Relaxed crystal structures

Bi2MgO6 (P-31m), relaxed in r2SCAN+rVV10:
{"group": "P-31m", "cell": {"a": 5.431, "c": 4.474}, "sites": [["Mg", "1a", 0, 0, 0], ["Bi", "2d", "1/3", "2/3", 0.5], ["O", "6k", 0.3402, 0, 0.2515]]}

YBi3O9 (P-31m), relaxed in r2SCAN+rVV10:
{"group": "P-31m", "cell": {"a": 5.545, "c": 14.314}, "sites": [["Y", "2e", 0, 0, 0.1806], ["Bi", "2c", "1/3", "2/3", 0], ["Bi", "4h", "1/3", "2/3", 0.3386], ["O", "6k", 0.3495, 0, 0.0772], ["O", "6k", 0.6434, 0, 0.2497], ["O", "6k", 0.3567, 0, 0.4086]]}

LuBiO4 (I41/amd), relaxed in r2SCAN+rVV10:
{"group": "I4_1/amd", "origin": 2, "cell": {"a": 7.146, "c": 6.938}, "sites": [["Lu", "4a", 0, 0.75, 0.125], ["Bi", "4b", 0, 0.25, 0.375], ["O", "16h", 0, 0.4402, 0.1653]]}

BiScO4 (P2/c), relaxed in r2SCAN+rVV10:
{"group": "P2/c", "cell": {"a": 5.716, "b": 5.716, "c": 6.034, "beta": 118.86}, "sites": [["Bi", "2e", 0, 0.1285, 0.25], ["Sc", "2f", 0.5, 0.6083, 0.25], ["O", "4g", 0.2018, 0.1281, 0.6581], ["O", "4g", 0.7003, 0.6287, 0.65]]}

BiScO4 (Pca21), relaxed in r2SCAN+rVV10:
{"group": "Pca2_1", "cell": {"a": 5.595, "b": 5.801, "c": 9.868}, "sites": [["Bi", "4a", 0.8605, 0.8446, 0.129], ["Sc", "4a", 0.1526, 0.6397, 0.8691], ["O", "4a", 0.1759, 0.9089, 0.0124], ["O", "4a", 0.8381, 0.593, 0.9845], ["O", "4a", 0.5309, 0.8728, 0.2349], ["O", "4a", 0.4765, 0.6269, 0.7658]]}

BiScO4 (P2/c), relaxed in r2SCAN:
{"group": "P2/c", "cell": {"a": 5.728, "b": 5.726, "c": 6.055, "beta": 118.81}, "sites": [["Bi", "2e", 0, 0.1285, 0.25], ["Sc", "2f", 0.5, 0.6081, 0.25], ["O", "4g", 0.201, 0.1284, 0.657], ["O", "4g", 0.6998, 0.6289, 0.6489]]}

BiScO4 (Pca21), relaxed in r2SCAN:
{"group": "Pca2_1", "cell": {"a": 5.617, "b": 5.818, "c": 9.889}, "sites": [["Bi", "4a", 0.8612, 0.8456, 0.129], ["Sc", "4a", 0.1526, 0.6383, 0.8693], ["O", "4a", 0.1759, 0.908, 0.0128], ["O", "4a", 0.839, 0.594, 0.9844], ["O", "4a", 0.5308, 0.8712, 0.234], ["O", "4a", 0.4771, 0.6285, 0.7666]]}

BiScO4 (I41md), relaxed in r2SCAN+rVV10:
{"group": "I4_1md", "cell": {"a": 6.848, "c": 6.577}, "sites": [["Bi", "4a", 0, 0, 0], ["Sc", "4a", 0, 0, 0.482], ["O", "8b", 0, 0.3103, -0.0059], ["O", "8b", 0, 0.3034, 0.4877]]}

BiScO4 (P-1), relaxed in r2SCAN+rVV10:
{"group": "P-1", "cell": {"a": 4.855, "b": 5.81, "c": 8.23, "alpha": 77.39, "beta": 91.16, "gamma": 89.41}, "sites": [["Bi", "1a", 0, 0, 0], ["Bi", "2i", -0.0008, 0.2262, 0.3368], ["Sc", "1e", 0.5, 0.5, 0], ["Sc", "2i", 0.5019, 0.7156, 0.3327], ["O", "2i", 0.224, 0.2364, 0.1163], ["O", "2i", 0.78, 0.975, 0.2236], ["O", "2i", 0.2351, 0.9124, 0.4508], ["O", "2i", 0.2826, 0.7395, 0.1091], ["O", "2i", 0.7254, 0.4806, 0.2206], ["O", "2i", 0.2698, 0.4162, 0.4467]]}
